Relaxed structures from a DFT study of atomic N adsorbed on amorphous SiO2 with 4.1 OH per nm²

They can include metastable forms and reference structures, such as a clean host or a free molecule. Learned potentials proposed many of the starting structures, and made any amorphous part.

A slab (H12NO60Si29, net moment 1 μB), relaxed in r2SCAN+rVV10 with the first 34 atoms held:
102
Lattice="12.0481 0 0 -0.1842 12.0409 0 0 0 28" pbc="T T F"
H 6.495 8.504 5
H 1.397 2.37 5.221
H 5.891 4.253 5.189
H 11.44 11.547 5.236
O 0.269 11.591 5.618
O 0.771 2.226 5.933
O 8.161 3.645 6.092
H 10.633 4.226 6.212
Si 6.606 3.958 6.436
Si 6.571 8.685 6.449
Si 0.771 0.764 6.654
O 7.192 10.182 6.744
H 2.94 4.14 6.884
Si 9.444 3.98 7.027
O 5.941 2.668 7.147
O 7.549 7.546 7.092
O 5.076 8.57 7.086
O 2.237 0.405 7.21
O 6.488 5.182 7.481
O 9.145 0.083 7.704
O 11.695 0.874 7.784
O 9.067 5.368 7.81
O 3.884 10.753 7.875
O 9.703 2.679 7.951
Si 7.654 6.183 7.968
Si 7.948 10.878 8
Si 3.326 0.06 8.346
Si 10.2 1.178 8.301
Si 4.285 9.267 8.312
O 8.806 9.659 8.647
O 2.967 8.441 8.835
O 6.863 11.426 9.101
O 5.329 9.28 9.562
O 2.308 11.819 9.685
Si 2.995 4.279 8.337
O 2.989 5.876 8.473
O 4.474 1.159 8.66
Si 5.361 2.513 8.656
O 4.367 3.731 8.996
O 1.781 3.565 9.154
O 7.321 6.422 9.537
Si 2.861 7.018 9.577
O 6.578 2.624 9.727
O 10.291 1.062 9.903
Si 9.211 9.476 10.211
O 1.435 6.782 10.317
O 10.732 9.907 10.468
O 11.708 3.204 10.595
O 4.155 7.026 10.565
Si 1.278 3.268 10.67
O 8.986 7.972 10.721
Si 7.11 11.492 10.72
O 9.037 3.14 10.889
Si 4.961 8.408 10.912
Si 10.43 2.285 10.964
Si 7.554 2.468 11.009
Si 7.645 7.095 10.967
Si 2.011 0.258 11.14
O 8.258 10.433 11.088
O 7.858 0.892 11.159
O 1.94 1.885 11.23
O 0.344 11.721 11.311
O 6.408 8.021 11.491
O 1.691 4.522 11.642
Si 11.552 10.427 11.749
O 5.863 11.241 11.727
Si 1.212 6.074 11.762
O 3.948 9.238 11.854
O 7.922 6.069 12.177
O 0.429 9.182 12.197
O 11.742 6.113 12.35
O 2.742 11.601 12.281
O 10.738 1.658 12.41
O 6.858 2.951 12.388
O 2.033 7.054 12.78
Si 3.367 10.263 12.964
O 10.608 10.999 12.954
Si 1.25 8.377 13.348
Si 5.932 11.331 13.38
Si 10.639 0.488 13.506
Si 8.226 6.499 13.729
O 6.151 0.834 13.838
Si 6.937 2.227 13.847
Si 11.212 6.582 13.832
O 9.72 7.15 13.758
O 2.306 9.457 13.905
O 4.556 10.712 13.935
O 7.146 10.453 13.984
N 8.983 0.561 14.111
O 8.577 1.865 14.097
H 7.181 8.472 14.158
H 7.894 11.069 14.182
O 7.155 7.519 14.342
O 0.154 7.767 14.382
O 11.77 0.832 14.616
O 8.215 5.141 14.634
O 11.132 5.307 14.845
H 11.872 4.702 14.931
O 6.395 3.166 15.017
H 9.086 4.865 14.951
H 6.862 4.018 15.077
H 12.021 0.159 15.251

A slab (H12NO60Si29, net moment 1 μB), relaxed in r2SCAN+rVV10 with the first 34 atoms held:
102
Lattice="12.0481 0 0 -0.1842 12.0409 0 0 0 28" pbc="T T F"
H 6.495 8.504 5
H 1.397 2.37 5.221
H 5.891 4.253 5.189
H 11.44 11.547 5.236
O 0.269 11.591 5.618
O 0.771 2.226 5.933
O 8.161 3.645 6.092
H 10.633 4.226 6.212
Si 6.606 3.958 6.436
Si 6.571 8.685 6.449
Si 0.771 0.764 6.654
O 7.192 10.182 6.744
H 2.94 4.14 6.884
Si 9.444 3.98 7.027
O 5.941 2.668 7.147
O 7.549 7.546 7.092
O 5.076 8.57 7.086
O 2.237 0.405 7.21
O 6.488 5.182 7.481
O 9.145 0.083 7.704
O 11.695 0.874 7.784
O 9.067 5.368 7.81
O 3.884 10.753 7.875
O 9.703 2.679 7.951
Si 7.654 6.183 7.968
Si 7.948 10.878 8
Si 3.326 0.06 8.346
Si 10.2 1.178 8.301
Si 4.285 9.267 8.312
O 8.806 9.659 8.647
O 2.967 8.441 8.835
O 6.863 11.426 9.101
O 5.329 9.28 9.562
O 2.308 11.819 9.685
Si 2.992 4.281 8.337
O 2.987 5.878 8.477
O 4.473 1.16 8.661
Si 5.36 2.515 8.657
O 4.363 3.732 8.994
O 1.778 3.569 9.156
O 7.318 6.432 9.532
Si 2.859 7.02 9.58
O 6.57 2.635 9.735
O 10.296 1.067 9.903
Si 9.214 9.478 10.21
O 1.433 6.79 10.32
O 10.732 9.921 10.468
O 11.707 3.209 10.599
O 4.154 7.028 10.568
Si 1.278 3.274 10.674
O 8.99 7.975 10.726
Si 7.115 11.498 10.715
O 9.034 3.147 10.89
Si 4.966 8.407 10.914
Si 10.427 2.292 10.961
Si 7.551 2.47 11.015
Si 7.651 7.091 10.963
Si 2.017 0.262 11.142
O 7.872 0.896 11.132
O 8.257 10.432 11.092
O 1.944 1.891 11.231
O 0.348 11.733 11.33
O 6.413 8.012 11.499
O 1.685 4.532 11.644
O 5.879 11.25 11.732
Si 1.201 6.084 11.765
Si 11.537 10.449 11.757
O 3.962 9.242 11.859
O 7.933 6.034 12.142
O 0.401 9.203 12.221
O 11.73 6.129 12.347
O 2.756 11.605 12.277
O 10.733 1.661 12.408
O 6.863 2.926 12.404
O 2.016 7.069 12.784
O 10.56 11.025 12.936
Si 3.377 10.268 12.968
Si 1.238 8.395 13.357
Si 5.953 11.311 13.384
Si 10.546 0.496 13.498
Si 8.23 6.382 13.713
Si 11.221 6.577 13.844
O 9.704 7.075 13.772
O 8.934 0.576 13.936
O 6.204 0.797 13.863
Si 6.942 2.226 13.884
O 2.312 9.461 13.902
O 4.569 10.71 13.939
O 7.099 10.315 13.962
H 7.995 10.668 13.97
H 7.058 8.274 14.153
N 8.662 1.907 14.264
O 7.124 7.334 14.377
O 0.143 7.778 14.39
O 8.238 4.989 14.556
O 11.545 0.686 14.747
H 9.097 4.649 14.832
O 11.225 5.302 14.862
O 6.267 3.137 15.016
H 6.716 3.988 15.128
H 11.48 1.506 15.241
H 0.004 5.04 15.271

A slab (H12NO60Si29, net moment 1 μB), relaxed in r2SCAN+rVV10 with the first 34 atoms held:
102
Lattice="12.0481 0 0 -0.1842 12.0409 0 0 0 28" pbc="T T F"
H 6.495 8.504 5
H 1.397 2.37 5.221
H 5.891 4.253 5.189
H 11.44 11.547 5.236
O 0.269 11.591 5.618
O 0.771 2.226 5.933
O 8.161 3.645 6.092
H 10.633 4.226 6.212
Si 6.606 3.958 6.436
Si 6.571 8.685 6.449
Si 0.771 0.764 6.654
O 7.192 10.182 6.744
H 2.94 4.14 6.884
Si 9.444 3.98 7.027
O 5.941 2.668 7.147
O 7.549 7.546 7.092
O 5.076 8.57 7.086
O 2.237 0.405 7.21
O 6.488 5.182 7.481
O 9.145 0.083 7.704
O 11.695 0.874 7.784
O 9.067 5.368 7.81
O 3.884 10.753 7.875
O 9.703 2.679 7.951
Si 7.654 6.183 7.968
Si 7.948 10.878 8
Si 3.326 0.06 8.346
Si 10.2 1.178 8.301
Si 4.285 9.267 8.312
O 8.806 9.659 8.647
O 2.967 8.441 8.835
O 6.863 11.426 9.101
O 5.329 9.28 9.562
O 2.308 11.819 9.685
Si 3.017 4.29 8.325
O 3.021 5.887 8.444
O 4.47 1.163 8.659
Si 5.364 2.514 8.668
O 4.385 3.747 8.988
O 1.81 3.575 9.141
O 7.321 6.418 9.536
Si 2.857 7.013 9.556
O 6.523 2.619 9.809
O 10.344 1.098 9.902
O 1.406 6.781 10.242
Si 9.184 9.475 10.223
O 11.724 3.284 10.525
O 10.659 10.008 10.547
O 4.137 7.02 10.565
Si 1.294 3.302 10.655
O 8.993 7.961 10.719
Si 7.095 11.494 10.706
O 9.027 3.191 10.759
Si 10.441 2.383 10.893
Si 4.956 8.395 10.907
O 7.957 0.863 11.043
Si 7.6 2.437 11.01
Si 7.65 7.078 10.969
Si 2.002 0.27 11.143
O 8.163 10.362 11.11
O 1.93 1.904 11.216
O 0.328 11.768 11.38
O 6.401 7.994 11.49
O 1.694 4.569 11.615
Si 1.171 6.112 11.703
O 5.845 11.325 11.718
O 3.957 9.243 11.845
Si 11.413 10.58 11.855
O 7.931 6.045 12.171
O 11.689 6.155 12.258
O 2.745 11.599 12.273
O 10.704 1.864 12.391
O 0.179 9.308 12.431
O 7.125 2.767 12.521
O 1.948 7.162 12.681
O 10.391 11.267 12.945
Si 3.352 10.251 12.959
Si 1.154 8.412 13.379
Si 5.93 11.278 13.371
Si 10.286 0.756 13.475
H 7.995 10.421 13.479
Si 8.211 6.438 13.74
O 8.73 0.955 13.822
Si 11.183 6.537 13.771
O 9.696 7.138 13.772
O 6.205 0.731 13.937
Si 7.356 1.861 13.878
O 2.271 9.459 13.886
O 7.118 10.271 13.852
O 4.556 10.665 13.935
H 7.02 8.338 14.118
O -0.014 4.161 14.428
O 7.101 7.405 14.366
O 0.15 7.65 14.418
O 8.295 5.095 14.646
N 11.015 5.017 14.66
O 11.232 1.14 14.75
H 11.754 3.292 14.773
H 9.228 4.847 14.856
H 7.491 3.704 15.085
O 7.272 2.755 15.192
H 11.138 0.643 15.566
